Relaxed point defects in PbSe (Cmcm)

Each is one defect in a periodic cell, named by the atoms that it adds and removes. Nearby atoms may have rearranged, and its site needn't be the most stable one. Unless it was free, the lattice is the bulk crystal's, which may come from another functional.

One interstitial In atom (InPb24Se24, charge +3), loosely relaxed in r2SCAN+rVV10:
49
Lattice="0 -11.9976 0 -6.414 -5.9988 8.8628 -6.414 -5.9988 -8.8628" pbc="T T T"
Pb -6.344 -16.474 -7.746
Se -6.326 -13.643 -7.624
Se -8.532 -16.295 -5.562
Pb -4.072 -13.676 -5.599
Se -6.469 -10.327 -5.631
Se -4.254 -4.452 -5.584
Pb -8.558 -13.468 -5.475
Pb -6.382 -7.515 -5.51
Pb -4.882 -11.15 -3.514
Pb -6.431 -16.468 -3.37
Se -8.542 -19.545 -3.274
Se -6.425 -13.612 -3.273
Pb -8.559 -10.337 -3.347
Se -4.263 -7.489 -3.277
Se -6.381 -10.355 -1.178
Pb -10.695 -19.531 -1.086
Se -8.527 -16.315 -1.143
Pb -8.543 -13.498 -1.118
Se -10.622 -10.355 -1.107
Pb -6.342 -7.55 -1.129
Se -4.28 -4.366 -1.11
Pb -4.21 -13.579 -1.043
Se -2.137 -10.384 -1.042
Pb -2.074 -7.385 -0.586
Pb -10.728 -16.468 1.012
Pb -6.367 -16.507 1.043
Pb -2.157 -4.331 1.023
Se -8.52 -19.637 1.109
Se -10.749 -13.654 1.082
Se -6.359 -13.682 1.101
Pb -4.287 -10.468 1.134
Pb -8.46 -10.422 1.052
Se -2.134 -13.536 1.185
Se -4.314 -7.644 1.214
Pb -8.557 -13.417 2.899
Se -8.583 -16.37 3.313
Pb -4.292 -13.501 3.347
Se -6.409 -10.439 3.32
Se -4.228 -4.325 3.258
Pb -6.444 -7.642 3.407
Pb -5.92 -16.738 5.496
Pb -8.556 -10.633 5.531
Pb -4.193 -10.464 5.52
Se -8.565 -19.758 5.587
In -8.763 -15.171 5.594
Se -6.475 -13.806 5.592
Se -4.262 -7.623 5.579
Se -6.412 -10.409 7.726
Pb -6.47 -7.595 7.721

One interstitial In atom (InPb24Se24, charge +1), loosely relaxed in r2SCAN+rVV10:
49
Lattice="0 -11.9976 0 -6.414 -5.9988 8.8628 -6.414 -5.9988 -8.8628" pbc="T T T"
Pb -6.416 -16.508 -7.711
Se -6.405 -13.694 -7.652
Se -4.292 -4.364 -5.574
Se -8.553 -16.382 -5.529
Pb -8.557 -13.569 -5.457
Se -6.412 -10.393 -5.519
Pb -6.423 -7.585 -5.49
Pb -4.267 -13.547 -5.409
Pb -8.536 -10.48 -3.356
Pb -6.398 -16.503 -3.332
Se -8.543 -19.676 -3.219
Se -6.428 -13.679 -3.232
Pb -4.383 -10.608 -3.213
Se -4.315 -7.711 -3.178
Se -8.556 -16.382 -1.128
Pb -8.567 -13.588 -1.13
Se -6.388 -10.403 -1.117
Se -2.149 -10.392 -1.121
Se -10.685 -10.306 -1.085
Se -4.275 -4.463 -1.104
Pb -10.694 -19.466 -1.024
Pb -4.273 -13.643 -1.048
Pb -6.345 -7.526 -1.042
Pb -2.14 -7.579 -0.842
Pb -8.516 -9.913 0.752
Pb -10.67 -16.577 1.136
Pb -6.434 -16.566 1.116
Se -10.796 -13.784 1.092
Se -6.335 -13.771 1.142
Se -2.147 -13.688 1.201
Pb -4.247 -10.554 1.162
Se -4.296 -7.734 1.211
Pb -2.138 -4.497 1.152
Se -8.593 -19.185 1.272
Pb -8.603 -12.417 2.286
Se -6.409 -10.359 3.326
Se -4.285 -4.415 3.349
Se -8.549 -16.687 3.365
Pb -4.278 -13.605 3.39
Pb -6.448 -7.552 3.448
In -8.518 -14.287 4.317
Pb -4.289 -10.495 5.525
Se -8.563 -19.778 5.605
Pb -8.529 -10.588 5.598
Se -4.279 -7.679 5.628
Pb -6.275 -16.622 5.678
Se -6.35 -13.753 5.715
Se -6.433 -10.43 7.754
Pb -6.475 -7.622 7.806

One interstitial In atom (InPb24Se24, charge +2, atomic moments summing to 0.6 μB), relaxed in r2SCAN+rVV10:
49
Lattice="0 -11.9976 0 -6.414 -5.9988 8.8628 -6.414 -5.9988 -8.8628" pbc="T T T"
Pb -6.433 -16.417 -7.766
Se -6.394 -13.61 -7.694
Se -8.546 -16.303 -5.581
Se -6.453 -10.327 -5.619
Se -4.325 -4.445 -5.629
Pb -8.558 -13.482 -5.479
Pb -6.411 -7.497 -5.517
Pb -4.208 -13.606 -5.45
Pb -8.552 -10.36 -3.359
Se -8.543 -19.567 -3.283
Pb -6.437 -16.451 -3.338
Se -6.422 -13.603 -3.272
Pb -4.778 -10.765 -3.315
Se -4.402 -7.708 -3.252
Se -2.145 -10.267 -1.356
Se -8.54 -16.338 -1.156
Pb -8.546 -13.518 -1.073
Se -6.478 -10.375 -1.09
Se -10.607 -10.329 -1.079
Se -4.29 -4.414 -1.145
Pb -10.674 -19.496 -1.045
Pb -4.283 -13.607 -1.045
Pb -6.42 -7.526 -1.034
Pb -2.152 -7.442 -0.756
Pb -10.643 -16.512 1.114
Pb -6.449 -16.506 1.129
Se -10.701 -13.716 1.128
Se -2.138 -13.571 1.123
Pb -4.254 -10.472 1.116
Pb -8.538 -10.295 1.056
Pb -2.132 -4.371 1.066
Se -8.564 -19.517 1.183
Se -6.421 -13.707 1.164
Se -4.298 -7.665 1.175
Pb -8.606 -12.896 2.878
Se -8.557 -16.79 3.267
Se -6.376 -10.413 3.268
Se -4.24 -4.326 3.255
Pb -4.279 -13.495 3.359
Pb -6.464 -7.596 3.423
In -8.555 -14.946 5.074
Pb -4.242 -10.434 5.53
Se -8.548 -19.768 5.597
Pb -5.909 -16.739 5.593
Se -6.296 -13.725 5.607
Pb -8.53 -10.566 5.642
Se -4.259 -7.597 5.586
Se -6.407 -10.369 7.702
Pb -6.448 -7.562 7.811

One interstitial In atom (InPb24Se24, charge +3), relaxed in HSE06:
49
Lattice="0 -11.9976 0 -6.414 -5.9988 8.8628 -6.414 -5.9988 -8.8628" pbc="T T T"
Pb -6.337 -16.459 -7.729
Se -6.328 -13.649 -7.622
Se -8.531 -16.299 -5.556
Pb -4.073 -13.684 -5.599
Se -6.478 -10.325 -5.637
Se -4.258 -4.452 -5.583
Pb -8.559 -13.488 -5.469
Pb -6.381 -7.526 -5.506
Pb -4.896 -11.133 -3.501
Pb -6.421 -16.448 -3.37
Se -8.543 -19.545 -3.27
Se -6.421 -13.61 -3.261
Pb -8.56 -10.324 -3.343
Se -4.263 -7.478 -3.284
Se -8.525 -16.315 -1.158
Se -6.405 -10.357 -1.164
Pb -10.695 -19.548 -1.09
Pb -4.2 -13.6 -1.052
Pb -8.553 -13.51 -1.126
Se -10.611 -10.353 -1.1
Pb -6.333 -7.562 -1.143
Se -4.272 -4.375 -1.115
Se -2.131 -10.383 -1.035
Pb -2.07 -7.401 -0.586
Pb -6.361 -16.493 1.036
Pb -10.727 -16.447 1.009
Pb -2.156 -4.331 1.025
Se -8.521 -19.641 1.109
Se -10.757 -13.652 1.083
Se -6.351 -13.684 1.093
Pb -4.285 -10.454 1.144
Pb -8.468 -10.412 1.076
Se -2.135 -13.55 1.184
Se -4.313 -7.649 1.219
Pb -8.552 -13.425 2.889
Se -8.58 -16.348 3.31
Pb -4.288 -13.52 3.339
Se -6.408 -10.434 3.311
Se -4.222 -4.327 3.255
Pb -6.45 -7.651 3.405
Pb -5.917 -16.729 5.505
Pb -8.551 -10.617 5.522
Pb -4.2 -10.444 5.52
Se -8.565 -19.765 5.583
In -8.757 -15.16 5.591
Se -6.47 -13.814 5.588
Se -4.272 -7.621 5.58
Se -6.42 -10.41 7.725
Pb -6.48 -7.608 7.714

One interstitial In atom (InPb24Se24, charge +2, atomic moments summing to 0.5 μB), loosely relaxed in HSE06:
49
Lattice="0 -11.9976 0 -6.414 -5.9988 8.8628 -6.414 -5.9988 -8.8628" pbc="T T T"
Pb -6.419 -16.405 -7.749
Se -6.4 -13.612 -7.691
Se -8.553 -16.307 -5.583
Se -6.465 -10.33 -5.625
Se -4.322 -4.437 -5.641
Pb -4.21 -13.62 -5.451
Pb -8.554 -13.498 -5.462
Pb -6.417 -7.512 -5.509
Pb -8.541 -10.356 -3.359
Se -8.554 -19.571 -3.271
Pb -6.419 -16.423 -3.341
Se -6.411 -13.593 -3.266
Pb -4.779 -10.753 -3.308
Se -4.4 -7.725 -3.254
Se -2.144 -10.256 -1.348
Se -8.545 -16.34 -1.158
Pb -4.275 -13.623 -1.058
Pb -8.543 -13.532 -1.105
Se -6.498 -10.373 -1.087
Se -10.586 -10.323 -1.074
Se -4.281 -4.413 -1.144
Pb -10.679 -19.501 -1.037
Pb -6.422 -7.54 -1.034
Pb -2.15 -7.444 -0.76
Pb -10.643 -16.518 1.123
Pb -6.444 -16.503 1.135
Se -10.702 -13.719 1.119
Se -2.139 -13.58 1.12
Pb -4.268 -10.46 1.125
Pb -8.534 -10.278 1.071
Pb -2.131 -4.365 1.061
Se -8.566 -19.514 1.194
Se -6.419 -13.704 1.156
Se -4.291 -7.667 1.183
Pb -8.597 -12.884 2.858
Se -8.562 -16.783 3.263
Se -6.375 -10.402 3.258
Se -4.225 -4.326 3.256
Pb -4.281 -13.51 3.357
Pb -6.472 -7.602 3.43
In -8.554 -14.949 5.081
Pb -4.256 -10.408 5.527
Se -8.552 -19.763 5.593
Pb -5.913 -16.742 5.595
Se -6.29 -13.747 5.604
Pb -8.533 -10.553 5.639
Se -4.263 -7.591 5.589
Se -6.412 -10.372 7.706
Pb -6.464 -7.578 7.79

One interstitial In atom (InPb24Se24, charge +1), loosely relaxed in HSE06:
49
Lattice="0 -11.9976 0 -6.414 -5.9988 8.8628 -6.414 -5.9988 -8.8628" pbc="T T T"
Pb -6.41 -16.493 -7.704
Se -6.41 -13.694 -7.648
Se -4.286 -4.356 -5.575
Se -8.552 -16.383 -5.53
Pb -8.561 -13.588 -5.457
Se -6.416 -10.397 -5.521
Pb -6.422 -7.602 -5.491
Pb -4.271 -13.556 -5.414
Pb -8.535 -10.462 -3.358
Pb -6.393 -16.485 -3.332
Se -8.546 -19.675 -3.213
Se -6.426 -13.676 -3.229
Pb -4.376 -10.592 -3.211
Se -4.308 -7.712 -3.174
Se -8.556 -16.387 -1.128
Pb -8.57 -13.608 -1.146
Se -6.398 -10.39 -1.114
Se -2.145 -10.393 -1.118
Se -10.677 -10.286 -1.079
Se -4.274 -4.469 -1.108
Pb -10.701 -19.47 -1.021
Pb -4.275 -13.663 -1.048
Pb -6.342 -7.533 -1.045
Pb -2.139 -7.6 -0.841
Pb -8.517 -9.908 0.756
Pb -10.665 -16.577 1.136
Pb -6.433 -16.56 1.119
Se -10.796 -13.795 1.091
Se -6.332 -13.776 1.143
Se -2.148 -13.692 1.204
Pb -4.25 -10.537 1.166
Se -4.293 -7.734 1.212
Pb -2.137 -4.485 1.151
Se -8.593 -19.179 1.277
Pb -8.6 -12.415 2.284
Se -6.414 -10.347 3.327
Se -4.279 -4.417 3.349
Se -8.551 -16.686 3.356
Pb -4.279 -13.624 3.387
Pb -6.448 -7.558 3.446
In -8.52 -14.289 4.314
Pb -4.292 -10.477 5.526
Se -8.563 -19.779 5.605
Pb -8.528 -10.579 5.599
Se -4.283 -7.676 5.627
Pb -6.277 -16.612 5.674
Se -6.356 -13.762 5.715
Se -6.434 -10.434 7.754
Pb -6.476 -7.641 7.804
